Relaxed structures: amorphous Sn66Si26Ga8 oxide

A learned potential made each cell by melting and quenching, and DFT then relaxed it at 0 K.

A cell of the glass, with its volume free (Ga2O65Si9Sn22), relaxed in r2SCAN+rVV10:
98
Lattice="10.681 0 0 0 10.681 0 0 0 10.681" pbc="T T T"
O 0.14 0.481 0.174
Sn 2.915 2.479 0.194
Sn 5.898 2.952 0.268
Sn 3.402 5.973 0.347
O 5.274 5.017 0.362
O 0.19 5.161 0.487
O 7.939 6.095 0.525
O 4.704 9.302 0.531
Sn 8.971 4.42 0.846
O 6.789 1.179 0.908
O 1.976 7.255 1.046
Ga 6.638 9.972 1.174
O 2.792 4.257 1.29
O 4.442 2.198 1.365
O 9.541 2.446 1.4
Si 0.105 1.369 1.546
Sn 6.345 6.262 1.646
O 7.259 3.648 1.668
O 1.527 2.158 1.816
O 4.4 6.898 1.875
Sn 0.327 6.601 1.977
O 6.745 8.199 2.193
O 10.028 8.307 2.427
Sn 3.961 8.839 2.361
Sn 7.83 1.765 2.523
O 9.515 5.276 2.589
O 2.269 9.73 2.698
O 7.854 10.437 2.712
O 5.077 10.45 2.794
O 10.443 0.551 2.866
Sn 2.357 3.58 3.153
O 1.492 5.452 3.275
O 6.471 5.608 3.597
Sn 0.531 9.569 3.629
Sn 8.06 8.707 3.724
Si 4.879 0.999 3.805
O 3.504 1.946 3.774
O 6.219 1.894 3.921
O 8.594 2.905 4.015
O 3.752 4.765 4.24
Sn 8.361 4.988 4.197
O 4.129 7.969 4.267
O 0.999 7.7 4.409
Sn 2.669 6.541 4.535
O 8.756 6.977 4.594
O 1.414 2.888 4.859
O 6.445 8.808 4.916
O 9.577 9.457 4.93
O 4.407 0.369 5.296
O 10.05 4.855 5.3
Sn 5.346 5.006 5.43
O 1.259 10.482 5.415
Sn 2.508 1.298 5.501
O 7.048 4.133 5.626
Si 5.297 7.948 5.667
Sn 7.741 2.204 5.787
O 9.799 1.584 5.871
Sn 10.409 6.839 5.864
O 7.372 0.31 6.002
Ga 10.632 3.276 6.115
O 4.162 6.598 6.116
O 1.717 6.141 6.26
O 6.456 6.708 6.297
Sn 10.101 10.442 6.674
O 4.785 8.879 6.891
Sn 5.677 10.674 6.926
O 5.718 2.124 7.058
O 0.209 8.472 7.109
O 4.304 4.33 7.166
O 3.099 1.917 7.263
O 8.655 3.204 7.291
O 9.084 6.401 7.272
O 0.933 3.924 7.481
Si 7.525 6.605 7.59
Si 4.388 2.764 7.762
Sn 2.997 5.982 7.821
O 0.592 0.622 8.077
O 8.715 10.1 8.065
O 7.069 5.215 8.306
O 7.35 7.914 8.498
Si 7.97 3.888 8.564
O 1.02 6.541 8.695
Si 0.542 8.1 8.702
O 5.017 10.66 8.776
O 1.777 9.043 9.138
Si 8.415 8.98 9.201
Sn 0.603 4.55 9.271
O 3.844 7.212 9.265
O 4.385 2.79 9.398
O 7.133 2.875 9.449
O 9.284 4.212 9.507
O 2.675 4.819 9.457
Sn 3.706 9.385 9.482
Si 1.044 0.903 9.558
O 9.875 8.269 9.565
O 1.159 2.588 9.843
O 2.613 0.582 10.027
O 7.724 9.5 10.505

A cell of the glass, with its volume free (Ga2O65Si9Sn22), relaxed in r2SCAN+rVV10:
98
Lattice="10.7529 0 0 0 10.7529 0 0 0 10.7529" pbc="T T T"
Sn 7.116 7.672 0.025
O 1.667 1.184 0.082
O 2.274 4.045 0.083
Sn 7.714 3.89 0.248
Si 0.087 1.568 0.281
O 5.169 3.222 0.318
Sn 2.84 6.094 0.275
Ga 2.202 9.979 0.329
O 0.824 6.306 0.365
O 9.342 4.841 0.601
O 9.977 0.288 0.682
O 7.422 1.841 0.667
O 3.122 8.403 0.745
O 6.901 5.865 0.912
Sn 8.055 10.748 1.155
O 5.67 8.21 1.356
O 0.085 2.732 1.461
O 8.31 8.625 1.454
O 4.01 1.489 1.835
Si 4.186 7.949 1.923
O 3.751 6.355 2.029
Sn 5.949 2.24 2.129
O 7.414 3.725 2.243
O 1.74 10.444 2.247
O 6.461 0.171 2.428
O 5.007 4.067 2.949
Sn 6.723 5.473 2.873
Si 8.841 8.041 2.865
O 10.389 8.444 2.94
O 8.976 0.295 3.109
O 0.573 5.201 3.118
O 2.392 3.269 3.197
O 8.614 6.46 3.164
O 3.864 8.689 3.331
Sn 2.784 1.092 3.361
Sn 0.26 3.283 3.385
Sn 0.062 10.326 3.391
Si 3.788 3.694 3.95
O 0.769 1.416 3.984
O 5.812 7.011 3.996
O 7.851 8.789 3.982
O 6.726 2.062 4.103
Sn 7.339 0.198 4.346
O 9.36 3.788 4.42
O 4.119 2.157 4.567
Sn 10.322 6.03 4.552
O 6.933 4.88 4.865
Si 6.559 8.242 4.86
O 2.772 10.503 4.856
O 1.256 7.476 4.993
Sn 3.016 8.463 5.089
O 3.807 4.662 5.242
O 5.95 9.719 5.166
O 0.055 9.964 5.4
Sn 7.701 3.125 5.539
O 9.635 7.654 5.474
Sn 5.421 5.766 5.823
O 8.388 1.201 5.949
Si 0.304 8.403 6.099
O 0.24 5.125 6.184
O 6.856 7.388 6.202
O 2.091 2.315 6.347
O 4.195 7.387 6.27
Sn 1.721 0.334 6.53
Sn 4.048 2.499 6.75
O 5.956 3.047 6.665
O 1.859 9.025 6.754
O 9.234 3.374 7.18
O 8.583 5.723 7.225
O 3.604 0.535 7.433
Si 9.945 4.881 7.379
O 10.486 7.989 7.631
Sn 9.535 1.509 7.724
O 4.977 5.369 7.674
O 8.068 9.561 7.654
Sn 8.278 7.584 7.752
O 0.358 0.468 7.922
O 5.863 0.171 8.375
Sn 4.325 7.124 8.45
O 3.967 3.001 8.748
O 3.993 8.999 8.693
Si 4.344 10.526 8.684
O 10.73 5.196 8.766
Si 7.344 10.461 8.779
O 6.423 7.508 8.886
O 8.191 1.058 9.003
O 2.377 6.797 9.093
O 7.102 4.134 9.199
Ga 5.298 4.271 9.265
Sn 0.395 7.526 9.489
O 8.98 7.464 9.698
O 10.394 2.506 9.757
O 3.814 0.304 10.141
O 4.597 5.868 10.089
O 0.858 9.305 10.097
O 7.265 9.785 10.28
Sn 0.265 4.369 10.583
Sn 3.433 2.286 10.657

A cell of the glass, with its volume free (Ga2O65Si9Sn22), relaxed in r2SCAN+rVV10:
98
Lattice="10.7391 0 0 0 10.7391 0 0 0 10.7391" pbc="T T T"
O 4.446 5.662 0.044
O 7.388 0.9 0.236
O 9.874 1.918 0.409
O 5.847 3.253 0.394
Sn 1.38 4.033 0.45
Sn 2.922 6.813 0.488
Sn 4.412 1.951 0.591
O 6.159 7.749 0.987
Sn 10.069 7.913 1.001
O 2.866 3.012 1.259
O 8.389 3.86 1.375
O 1.288 0.792 1.688
O 2.182 5.428 1.834
O 3.453 8.141 1.805
Sn 8.157 0.254 1.858
O 8.41 8.852 1.877
Sn 2.449 9.795 1.878
O 4.042 0.349 1.955
O 0.256 3.579 2.1
O 9.622 6.345 2.052
Sn 6.482 3.682 2.231
O 0.547 8.968 2.165
Si 6.871 8.38 2.292
O 6.445 9.925 2.711
O 7.078 1.719 2.822
O 4.725 2.623 2.841
O 5.145 5.129 2.773
Sn 3.384 4.227 3.032
O 9.702 0.309 3.103
Sn 9.589 4.725 3.061
Sn 0.476 1.891 3.182
Sn 5.326 0.781 3.504
O 6.817 7.387 3.542
O 7.57 4.81 3.657
O 2.192 9.286 3.919
O 9.581 2.841 4.092
O 1.945 3.094 4.087
Sn 0.072 9.537 4.069
Si 6.891 6.083 4.492
O 10.276 7.76 4.57
O 0.958 0.605 4.672
O 10.534 5.136 4.833
O 4.413 10.142 4.878
O 3.074 5.164 4.961
O 5.516 1.725 5.248
Si 3.137 9.174 5.24
O 5.562 5.884 5.385
O 3.638 7.677 5.493
Si 9.285 2.576 5.693
O 7.981 6.28 5.703
O 8.543 1.173 5.826
Sn 1.379 4.19 5.775
O 7.135 9.854 5.835
Si 4.038 6.166 5.859
O 10.034 9.94 6.113
Sn 10.101 6.768 6.244
O 0.071 2.46 6.391
O 8.306 3.588 6.42
Sn 5.595 0.225 6.464
O 2.21 9.654 6.49
Si 8.492 10.435 6.472
Sn 0.955 0.475 6.719
O 0.999 5.707 7.021
O 2.477 3.323 7.167
O 3.899 5.912 7.438
O 8.489 8.03 7.362
O 4.793 9.629 7.62
Sn 7.532 6.284 7.733
Ga 7.348 3.005 7.862
O 6.342 4.569 7.917
O 9.384 5.565 7.875
O 0.294 7.894 7.937
O 2.74 0.952 7.976
O 6.366 1.425 7.973
O 8.412 10.573 8.121
O 0.247 0.029 8.515
Si 2.65 2.518 8.512
Sn 9.568 9.017 8.801
Sn 4.693 4.998 8.99
Sn 0.262 6.148 9.057
Sn 3.548 10.021 9.054
O 6.2 6.719 9.169
O 3.978 3.075 9.275
Ga 6.777 0.257 9.418
O 8.258 3.135 9.408
O 6.793 9.182 9.64
O 1.492 2.399 9.712
O 2.025 5.24 9.689
O 4.198 8.259 9.919
O 4.821 0.502 10.014
O 9.303 7.304 9.972
Si 5.84 8.004 10.142
Sn 0.498 0.642 10.439
O 10.309 4.46 10.365
O 2.178 10.163 10.496
Si 9.112 3.319 10.715
O 1.049 7.355 10.679
O 9.932 9.819 10.672

A cell of the glass, with its volume free (Ga2O65Si9Sn22), relaxed in r2SCAN+rVV10:
98
Lattice="10.773 0 0 0 10.773 0 0 0 10.773" pbc="T T T"
Ga 9.281 3.266 0.304
O 9.237 5.19 0.266
O 0.329 7.715 0.265
Sn 5.847 8.196 0.398
O 4.551 1.583 0.456
Sn 3.255 5.369 0.947
Sn 2.056 8.92 0.876
Si 3.124 2.056 1.06
Sn 9.322 7.086 1.13
O 6.84 3.801 1.225
O 4.216 9.185 1.199
O 6.767 9.837 1.172
Si 8.422 10.087 1.211
O 7.087 6.872 1.371
O 2.447 7.085 1.704
O 10.05 2.879 1.905
O 3.19 3.497 1.895
O 9.102 8.841 1.961
O 8.66 0.619 2.113
O 2.752 0.887 2.118
Sn 6.386 5.246 2.469
O 4.461 5.642 2.543
Sn 5.02 10.202 2.743
O 10.292 6.473 2.82
O 1.417 9.267 2.82
O 5.83 1.166 2.882
Si 9.51 1.739 2.875
Sn 1.341 7.262 3.335
O 7.986 5.016 3.511
Ga 3.615 4.012 3.741
O 2.069 5.289 3.733
O 10.715 1.033 3.777
O 5.563 8.657 3.804
Sn 1.98 0.598 3.912
O 5.525 3.821 3.874
O 8.583 2.271 4.119
Sn 6.638 2.241 4.259
O 3.643 10.329 4.345
O 2.861 2.41 4.601
Sn 9.157 6.121 4.575
O 8.307 7.873 4.602
O 2.561 7.699 5.013
O 0.271 6.819 5.23
O 8.263 10.498 5.38
Sn 4.44 8.643 5.462
O 10.429 9.371 5.581
Sn 1.889 5.599 5.701
Si 8.717 8.964 5.684
Sn 9.966 0.69 5.832
O 3.643 4.687 5.789
O 5.232 6.789 5.788
O 1.254 0.787 5.877
O 0.88 3.872 5.887
O 6.194 1.722 6.074
O 8.934 5.18 6.273
Sn 1.131 8.394 6.539
Sn 2.266 2.401 6.625
Si 4.89 5.462 6.578
O 5.97 4.259 6.735
O 9.27 2.311 6.793
O 5.68 9.445 6.757
O 2.808 9.39 6.978
Si 5.593 2.722 7.187
O 8.538 8.326 7.164
Sn 10.189 4.06 7.308
O 1.878 6.66 7.387
O 4.019 2.533 7.472
O 9.817 0.174 7.895
O 4.338 5.815 8.077
O 1.157 3.317 8.252
Si 5.905 9.799 8.311
O 1.868 1.061 8.378
O 10.408 5.83 8.445
O 0.339 8.586 8.403
O 7.352 10.568 8.524
O 6.399 2.396 8.577
Sn 8.497 1.565 8.678
O 8.826 3.765 8.812
Sn 9.167 9.248 8.819
Sn 2.793 10.085 8.892
O 4.669 10.667 8.913
O 6.656 5.474 9.248
Sn 8.549 5.742 9.19
O 6.038 8.444 9.235
Si 1.146 2.124 9.429
Sn 1.185 6.854 9.357
Si 5.093 5.565 9.466
O 2.707 8.201 9.757
O 10.364 2.062 9.895
O 8.608 7.599 9.941
O 4.591 4.187 10.212
O 1.954 5.282 10.277
O 9.082 10.278 10.516
O 7.903 2.013 10.571
Sn 5.997 2.724 10.585
O 1.85 10.554 10.596
O 2.064 2.462 10.692
O 4.666 6.589 10.681
